Relaxed structures: amorphous Hf57Ti23Mg20 oxide

A learned potential made each cell by melting and quenching, and DFT then relaxed it at 0 K.

A cell of the glass, with its volume free (Hf20Mg7O63Ti8), relaxed in r2SCAN+rVV10:
98
Lattice="10.4712 0 0 0 10.4712 0 0 0 10.4712" pbc="T T T"
Mg 4.886 7.352 0.009
O 9.224 1.007 0.196
O 0.463 9.707 0.167
Mg 4.592 10.444 0.191
O 4.692 4.213 0.322
Mg 9.664 7.598 0.266
O 5.718 1.546 0.644
O 8.502 9.156 0.772
Hf 0.757 4.977 1.009
O 5.405 8.924 0.978
O 2.817 0.27 1.143
Hf 7.738 5.219 1.135
Mg 9.206 2.634 1.15
O 6.04 6.393 1.513
Hf 2.012 8.777 1.474
O 0.611 7.081 1.602
O 0.503 1.439 1.747
O 1.866 3.633 1.814
Ti 9.591 0.01 1.86
O 3.177 5.989 2.15
Hf 6.935 8.462 2.098
O 9.42 4.259 2.23
O 8.473 6.939 2.151
Hf 4.833 4.857 2.269
Hf 2.463 1.871 2.427
O 6.744 3.843 2.399
Hf 5.899 1.821 2.625
O 4.239 2.973 2.625
O 8.48 1.482 2.715
O 0.474 9.451 2.717
O 3.306 8.504 2.94
O 6.324 10.295 3.087
O 8.591 9.387 3.395
Hf 9.922 7.761 3.491
O 4.118 0.83 3.637
Ti 3.014 6.517 3.891
O 6.101 7.841 3.859
Hf 8.793 3.27 4.032
O 4.885 5.494 4.209
O 1.306 7.268 4.168
Hf 4.639 9.339 4.237
O 1.766 1.943 4.286
O 6.797 2.047 4.533
Hf 7.785 0.261 4.774
O 10.314 4.191 4.881
O 2.36 5.085 4.896
O 8.672 6.933 4.89
O 7.509 4.408 5.063
Hf 6.678 6.315 5.094
Ti 3.162 1.507 5.263
O 9.196 1.645 5.333
O 3.715 7.624 5.285
O 10.352 8.938 5.556
O 6.043 9.936 5.619
O 3.052 10.078 5.581
O 4.407 2.864 5.693
Hf 1.811 8.445 5.797
Mg 3.951 4.788 5.955
Ti 0.892 4.926 6.166
Hf 6.347 3.109 6.298
O 0.45 6.601 6.615
O 6.867 7.612 6.631
Mg 0.112 1.956 6.722
O 5.75 5.229 6.734
Hf 9.108 7.724 6.801
O 2.206 1.856 6.869
O 6.507 1.343 7.204
O 8.3 9.646 7.192
O 0.036 3.843 7.478
O 2.665 5.048 7.455
Hf 6.257 9.713 7.631
O 8.424 6.026 7.743
O 2.315 8.056 7.666
O 7.577 3.4 7.93
Ti 6.473 6.375 8.191
Ti 3.294 1.441 8.314
O 10.227 0.977 8.391
O 4.807 2.979 8.424
Ti 2.694 6.502 8.618
O 4.674 0.23 8.655
Hf 9.074 4.366 8.837
O 9.942 8.241 8.757
O 2.144 0.252 8.943
O 5.995 8.057 8.878
O 4.415 6.058 8.976
Mg 1.404 8.981 9.065
Hf 9.028 10.063 9.211
O 7.137 0.172 9.294
Hf 6.555 2.121 9.29
Ti 3.679 4.136 9.432
O 2.601 2.564 9.671
O 6.986 5.648 9.734
O 2.04 5.341 9.93
Hf 0.852 1.409 10.125
O 0.041 3.367 10.224
O 2.763 7.96 10.223
O 7.853 3.38 10.404
O 9.48 5.689 10.401

A cell of the glass, with its volume free (Hf20Mg7O63Ti8), relaxed in r2SCAN+rVV10:
98
Lattice="10.5544 0 0 0 10.5544 0 0 0 10.5544" pbc="T T T"
Ti 5.065 1.712 0.021
O 3.558 2.582 0.091
Hf 8.932 5.559 0.182
Hf 4.289 9.306 0.423
Hf 7.886 8.984 0.73
O 7.049 5.387 0.808
O 6.072 8.308 0.795
O 7.858 0.399 0.867
O 1.99 5.436 0.857
O 3.616 7.43 0.864
O 4.445 4.949 1.034
O 9.214 2.52 1.08
O 8.992 7.348 1.154
Mg 1.964 1.009 1.335
O 5.049 0.341 1.397
O 1.262 2.795 1.582
O 5.887 2.549 1.691
O 2.799 9.865 1.704
O 9.982 5.047 1.924
O 1.008 7.692 1.924
Hf 6.12 4.463 2.233
O 0.347 0.155 2.304
Hf 9.106 1.065 2.489
Hf 3.343 6.141 2.455
O 8.433 9.44 2.78
Hf 9.927 6.829 2.949
Hf 5.571 1.076 3.18
Hf 0.745 3.805 3.241
O 5.285 6.079 3.168
Hf 1.594 9.289 3.216
O 2.858 4.377 3.383
O 7.488 4.223 3.672
O 7.429 1.464 3.776
O 9.799 2.596 3.781
O 5.703 9.688 3.768
O 8.065 6.939 3.867
O 2.784 7.429 3.95
Ti 7.33 8.688 4.114
O 3.989 1.776 4.197
O 0.56 5.634 4.191
O 0.191 8.148 4.396
O 3.143 9.895 4.495
O 5.296 4.145 4.772
O 0.861 0.064 4.861
Ti 3.668 3.568 4.904
Hf 6.633 5.744 4.969
O 1.656 2.895 5.057
Hf 8.211 2.887 5.214
O 5.978 7.696 5.231
Ti 4.554 8.934 5.244
O 8.115 9.249 5.542
Hf 1.594 6.856 5.64
Hf 2.525 0.912 5.721
Hf 10.06 9.531 5.813
O 9.07 0.998 5.916
O 8.211 4.871 5.987
O 3.012 5.074 6.207
O 3.478 7.782 6.506
O 5.023 10.182 6.467
O 3.594 2.508 6.691
O 6.836 2.61 6.687
O 9.932 3.338 6.86
O 0.702 5.505 6.937
O 5.934 5.733 6.913
O 0.698 8.163 6.897
Hf 1.599 3.649 7.049
O 8.86 7.235 7.199
O 1.138 1.597 7.336
Mg 5.41 1.443 7.41
Ti 9.867 1.539 7.428
O 2.591 10.278 7.363
Hf 9.368 5.258 7.627
Hf 4.119 6.193 7.673
O 10.174 10.108 7.804
Mg 7.024 7.262 8.018
Mg 4.118 9.251 8.048
Mg 6.399 4.098 8.122
Ti 9.777 8.22 8.522
O 5.191 7.624 8.774
Ti 1.398 10.232 8.79
O 7.709 5.532 8.896
O 4.675 4.74 9.04
O 1.765 3.64 9.091
O 2.639 6.191 9.09
O 9.409 1.676 9.157
O 8.128 8.591 9.291
O 4.778 0.145 9.427
O 6.272 2.42 9.356
O 10.291 6.626 9.419
O 9.757 4.197 9.485
O 2.766 8.975 9.553
O 0.398 8.947 9.861
O 1.351 0.977 10.032
Ti 3.138 4.494 10.191
Mg 7.917 1.943 10.288
Hf 0.265 2.731 10.335
Hf 1.655 7.358 10.456
Mg 5.448 6.466 10.552

A cell of the glass, with its volume free (Hf20Mg7O63Ti8), relaxed in r2SCAN+rVV10:
98
Lattice="10.4373 0 0 0 10.4373 0 0 0 10.4373" pbc="T T T"
Ti 9.944 1.653 0.006
Ti 7.331 0.135 0.256
O 5.688 1.051 0.533
O 1.353 3.075 0.489
O 9.331 3.326 0.544
O 0.616 5.393 0.495
O 4.166 8.052 0.499
O 9.337 10.222 0.454
O 7.12 8.798 0.734
O 6.119 6.291 0.761
O 1.288 8.238 0.778
O 3.206 10.277 1.289
O 6.396 3.487 1.368
O 3.45 5.139 1.5
O 8.537 5.265 1.511
Hf 2.189 1.581 1.614
Hf 7.714 7.116 1.856
O 9.427 8.165 1.913
O 0.072 1.431 1.973
Mg 4.539 6.814 1.957
O 7.605 0.699 2.067
Ti 6.008 1.841 2.246
O 4.141 2.325 2.227
Hf 0.123 4 2.159
Mg 0.94 7.539 2.559
Hf 9.446 10.113 2.822
O 1.812 3.306 3.013
Mg 7.393 4.277 2.951
O 6.061 7.775 2.985
O 3.139 7.773 3.116
Hf 3.663 4.072 3.175
Hf 3.697 9.785 3.225
O 0.376 5.748 3.302
O 2.399 0.814 3.541
O 0.705 9.275 3.474
O 9.217 3.677 3.687
O 5.252 0.457 3.839
O 5.6 4.906 3.834
O 8.075 6.219 3.764
O 6.808 2.428 3.881
O 8.217 9.101 4.37
O 3.044 5.457 4.534
O 9.783 0.725 4.627
Hf 6.91 7.525 4.819
Hf 9.691 5.319 4.921
Ti 3.314 7.226 4.934
Mg 8.602 2.271 4.969
Hf 1.257 0.115 5.103
O 4.151 3.017 5.108
O 3.066 9.384 5.186
Ti 5.431 1.728 5.289
O 4.966 7.502 5.462
Ti 5.704 4.616 5.677
O 0.893 5.276 6.138
O 7.061 5.75 6.137
O 9.359 6.976 6.123
Mg 2.64 4.218 6.167
O 6.542 3.068 6.261
O 0.379 9.132 6.286
Hf 8.8 9.552 6.312
O 9.122 3.688 6.391
O 1.723 1.448 6.539
O 2.614 7.265 6.647
O 8.161 0.986 6.698
O 7.184 8.364 6.688
O 5.08 0.827 6.83
O 4.333 5.091 6.805
Mg 4.039 9.515 6.935
Hf 0.715 7.275 7.311
Mg 0.191 4.129 7.575
Hf 8.07 6.705 7.813
Hf 8.011 2.622 7.867
O 2.046 3.753 8.122
Ti 3.912 6.384 8.079
O 9.097 8.508 8.239
O 10.024 5.867 8.435
Hf 1.859 1.75 8.509
O 4.171 8.211 8.451
O 3.253 0.123 8.559
O 10.229 2.399 8.61
O 6.158 6.51 8.582
O 6.117 2.862 8.792
O 1.105 8.589 8.806
O 7.957 4.585 8.948
O 2.284 6.239 8.892
Hf 4.978 1.239 9.028
O 6.163 9.954 9.154
O 4.366 5.027 9.429
O 8.177 1.433 9.582
O 3.466 2.392 9.768
Hf 5.785 8.05 9.83
Hf 2.507 4.567 10.106
Hf 6.189 4.555 10.057
O 8.54 6.939 10.135
Hf 2.662 9.104 10.052
O 1.226 0.638 10.152
Ti 9.362 5.173 10.247
Hf 9.983 8.456 10.199

A cell of the glass, with its volume free (Hf20Mg7O63Ti8), relaxed in r2SCAN+rVV10:
98
Lattice="10.6444 0 0 0 10.6444 0 0 0 10.6444" pbc="T T T"
O 10.343 6.511 0.015
O 5.019 9.413 0.071
Hf 9.828 1.727 0.166
Hf 5.792 4.688 0.172
O 3.955 4.06 0.408
O 7.971 5.658 0.405
O 2.916 7.093 0.373
O 6.506 2.725 0.455
O 1.18 2.147 0.657
O 5.633 6.665 1.019
O 0.964 9.104 1.041
Hf 9.789 4.824 1.156
O 1.202 4.983 1.219
Mg 6.511 9.748 1.293
O 8.028 8.286 1.379
Ti 1.618 0.425 1.48
Hf 2.543 3.46 1.597
O 10.258 0.471 1.722
O 8.968 2.919 1.8
O 3.193 1.547 2.102
Ti 7.214 2.614 2.158
O 6.519 4.471 2.2
Hf 7.404 6.499 2.25
Mg 1.99 7.716 2.156
Mg 9.821 9.129 2.188
O 6.966 0.75 2.332
O 9.096 5.66 2.858
O 5.248 9.502 2.929
O 0.231 7.686 3.077
O 1.687 0.004 3.285
O 1.124 2.873 3.29
O 3.606 4.002 3.324
O 3.279 7.018 3.514
Mg 10.34 0.887 3.775
Mg 5.611 4.372 3.914
O 6.25 6.54 3.86
O 9.211 9.893 3.979
Hf 6.046 0.377 4.127
Hf 2.601 1.699 4.069
O 6.532 2.588 4.058
O 1.053 5.36 4.237
Hf 4.962 7.97 4.166
Ti 10.586 6.889 4.62
O 9.402 2.522 4.657
Hf 3.013 5.384 4.761
O 4.35 1.168 5.035
Hf 0.356 3.616 5.113
O 6.286 9.157 5.239
O 1.014 1.315 5.344
O 7.514 0.607 5.445
O 8.886 7.61 5.424
O 2.44 3.448 5.621
O 4.802 4.949 5.568
O 1.072 7.789 5.694
Ti 8.576 9.59 5.659
Hf 7.84 2.533 5.885
O 9.897 5.246 5.904
O 4.096 7.92 6.017
O 7.461 4.545 6.206
Ti 8.365 6.163 6.513
O 9.898 10.314 6.692
O 2.463 5.739 6.827
O 6.53 6.714 6.914
Hf 4.367 1.709 7.067
O 6.097 2.665 7.052
O 0.392 3.149 7.213
Hf 2.397 7.871 7.151
Hf 0.748 0.98 7.302
Hf 5.835 8.593 7.295
O 4.753 10.401 7.336
Hf 5.682 4.885 7.397
O 7.61 9.434 7.413
Ti 2.286 3.977 7.569
O 8.479 1.945 7.722
O 2.529 1.763 7.842
O 1.838 9.819 7.835
O 4.024 3.724 7.909
O 8.926 6.152 8.269
Mg 10.077 4.451 8.405
Mg 8.814 10.514 8.475
O 4.023 8.347 8.595
O 1.355 7.489 8.892
O 6.756 4.173 9.041
O 1.412 4.754 9.047
O 5.076 1.386 9.131
Hf 6.927 2.176 9.112
O 10.633 0.618 9.225
O 4.934 5.904 9.212
O 6.585 7.92 9.32
Hf 3.99 10.335 9.323
O 9.513 8.942 9.529
Hf 0.819 9.312 9.67
Hf 8.404 7.344 9.875
O 8.092 0.829 10.119
O 9.649 3.604 10.098
Ti 4.776 7.454 10.218
Ti 1.501 6.133 10.265
O 2.384 10.576 10.413

A cell of the glass, with its volume free (Hf20Mg7O63Ti8), relaxed in r2SCAN+rVV10:
98
Lattice="10.5662 0 0 0 10.5662 0 0 0 10.5662" pbc="T T T"
Ti 8.027 8.667 0.002
O 1.118 0.583 0.093
O 1.442 5.968 0.069
Hf 5.227 10.529 0.444
O 7.894 4.514 0.507
O 9.64 7.468 0.563
O 7.064 7.488 1.147
Hf 0.213 9.59 1.123
O 3.493 7.131 1.352
O 6.187 1.447 1.61
Mg 10.242 3.208 1.673
Hf 8.523 6.068 1.665
Ti 8.201 0.992 1.797
Ti 1.847 6.412 1.808
O 8.728 9.526 1.783
O 10.098 0.999 2.049
Hf 6.34 3.573 1.997
O 10.408 5.175 2.091
Mg 5.324 7.7 2.219
O 5.225 9.671 2.176
O 4.465 4.323 2.351
O 0.837 7.817 2.4
O 8.388 2.74 2.461
O 1.297 2.9 2.796
O 1.527 10.123 2.783
O 7.121 5.189 2.924
O 3.698 1.646 2.967
Ti 3.117 3.322 3.072
O 2.179 5.538 3.314
O 7.541 0.418 3.519
Hf 5.438 0.794 3.614
O 9.028 6.642 3.608
Mg 8.508 9.286 3.741
Hf 0.789 1.236 3.765
O 6.175 2.722 3.944
Ti 0.121 5.735 3.942
O 5.529 7.033 4.044
Ti 1.14 8.798 4.049
Mg 8.174 2.194 4.43
Mg 4.081 5.666 4.479
O 10.279 9.716 4.664
O 4.8 9.853 4.734
O 3.187 3.824 4.838
Hf 7.278 6.012 4.822
O 0.035 4.404 5.034
O 0.902 7.099 4.993
O 9.953 1.721 5.069
O 7.682 8.283 5.112
O 2.445 9.052 5.266
O 2.027 1.139 5.442
O 7.969 3.861 5.539
O 5.636 4.923 5.503
Mg 5.733 8.384 5.507
O 4.558 1.692 5.701
O 7.163 1.307 6.026
Hf 6.059 3.055 6.194
Hf 3.654 10.469 6.244
O 8.892 6.113 6.268
O 3.649 6.537 6.295
Mg 10.126 0.298 6.439
Hf 2.72 2.792 6.459
Hf 1.962 7.571 6.691
Hf 9.549 4.247 6.788
O 6.504 7.078 6.833
Hf 8.467 7.971 6.979
O 5.516 9.84 7.154
O 8.505 10.044 7.341
O 1.115 3.664 7.364
O 4.341 3.714 7.448
O 10.534 8.079 7.398
Ti 6.878 0.36 7.529
Hf 5.196 5.745 7.487
O 2.802 9.127 7.742
O 3.267 1.314 7.888
O 6.817 4.448 7.892
O 0.665 0.567 8.064
O 9.045 2.665 8.148
O 6.171 1.924 8.381
O 1.861 6.512 8.418
O 10.003 5.344 8.637
O 8.384 7.668 8.99
O 4.691 6.507 9.213
Hf 2.393 10.548 9.25
Ti 4.376 2.704 9.279
Hf 1.191 4.391 9.276
Hf 10.489 7.25 9.269
Hf 7.498 3.349 9.437
Hf 10.052 1.279 9.513
O 3.023 3.772 9.692
Hf 3.143 7.419 9.912
O 6.772 9.876 9.958
O 1.334 8.63 10.107
O 9.516 9.911 10.06
O 3.867 9.285 10.152
O 3.832 1.244 10.299
O 0.179 3.073 10.332
O 8.247 1.692 10.516
O 5.663 3.368 10.452

A cell of the glass, with its volume free (Hf20Mg7O63Ti8), relaxed in r2SCAN+rVV10:
98
Lattice="10.5387 0 0 0 10.5387 0 0 0 10.5387" pbc="T T T"
O 8.454 7.272 0.133
O 6.168 9.471 0.1
O 3.457 9.331 0.284
O 4.054 1.249 0.511
O 4.747 6.31 0.533
O 7.022 5.002 0.606
O 2.03 7.075 0.555
O 9.283 4.356 0.709
O 9.002 10.25 0.696
Mg 0.692 4.223 0.829
O 7.293 2.099 0.979
Hf 2.204 0.37 1.171
Ti 3.348 3.086 1.177
O 0.955 9.083 1.229
Mg 7.15 0.126 1.384
Mg 4.969 8.321 1.372
O 2.585 4.675 1.483
O 5.012 3.768 1.628
Hf 8.517 6.165 1.721
O 0.505 0.96 2.067
O 0.215 6.065 2.162
O 6.582 7.109 2.287
Hf 1.958 7.551 2.445
Hf 5.182 5.619 2.529
O 2.71 2.039 2.582
Mg 6.361 2.768 2.574
Hf 10.065 9.732 2.559
O 0.263 3.465 2.739
O 3.928 7.218 2.799
O 8.9 7.941 2.809
O 2.83 9.763 2.806
O 5.692 9.548 2.872
O 7.124 4.748 3.141
O 8.155 10.392 3.101
O 5.071 1.618 3.64
Ti 0.565 5.017 3.647
O 0.686 8.529 3.797
Hf 7.234 8.491 3.757
Hf 1.039 1.991 3.86
O 7.676 2.397 3.916
Hf 4.252 10.375 4.015
O 1.873 6.274 4.207
O 4.458 4.672 4.271
O 10.423 0.359 4.354
O 9.489 5.335 4.373
Ti 8.167 4.088 4.52
O 2.018 3.715 4.684
Hf 8.612 0.943 4.833
Hf 3.946 2.744 4.912
O 2.714 1.099 5.141
O 6.969 7.052 5.091
O 9.807 2.746 5.291
Ti 1.113 8.124 5.533
O 7.623 9.764 5.491
Hf 3.141 5.532 5.676
O 4.849 9.625 5.794
O 2.862 7.663 5.945
O 5.421 1.815 6.216
O 7.45 4.286 6.182
O 0.039 6.988 6.378
O 4.892 6.26 6.634
O 0.782 9.542 6.62
O 3.786 3.712 6.742
Hf 6.398 0.108 6.846
O 8.121 1.387 6.8
Hf 6.961 6.172 6.801
O 1.751 5.048 7.115
Mg 2.041 0.498 7.185
Hf 9.453 2.851 7.321
Hf 4.202 8.077 7.386
Mg 9.771 8.575 7.449
O 0.818 2.196 7.591
O 8.145 7.546 7.606
O 9.476 4.766 7.909
Hf 5.198 2.803 7.998
Ti 0.359 5.891 8.051
O 5.811 9.145 8.133
O 3.139 9.674 8.251
O 3.503 1.687 8.402
Hf 2.208 3.368 8.51
O 8.765 9.82 8.649
O 6.065 1.106 8.673
O 6.224 6.624 8.842
O 3.128 7.154 8.768
O 6.736 3.795 8.942
O 0.257 7.573 8.866
O 9.146 2.17 9.348
O 4.102 4.183 9.388
Hf 7.448 8.323 9.385
O 1.223 4.916 9.503
Hf 4.555 0.012 9.564
Hf 1.831 8.496 9.739
O 0.977 10.532 9.739
Ti 9.709 0.385 9.771
Ti 5.725 5.261 9.934
Mg 2.984 5.743 10.231
O 1.893 2.627 10.484
Ti 7.994 3.358 10.455
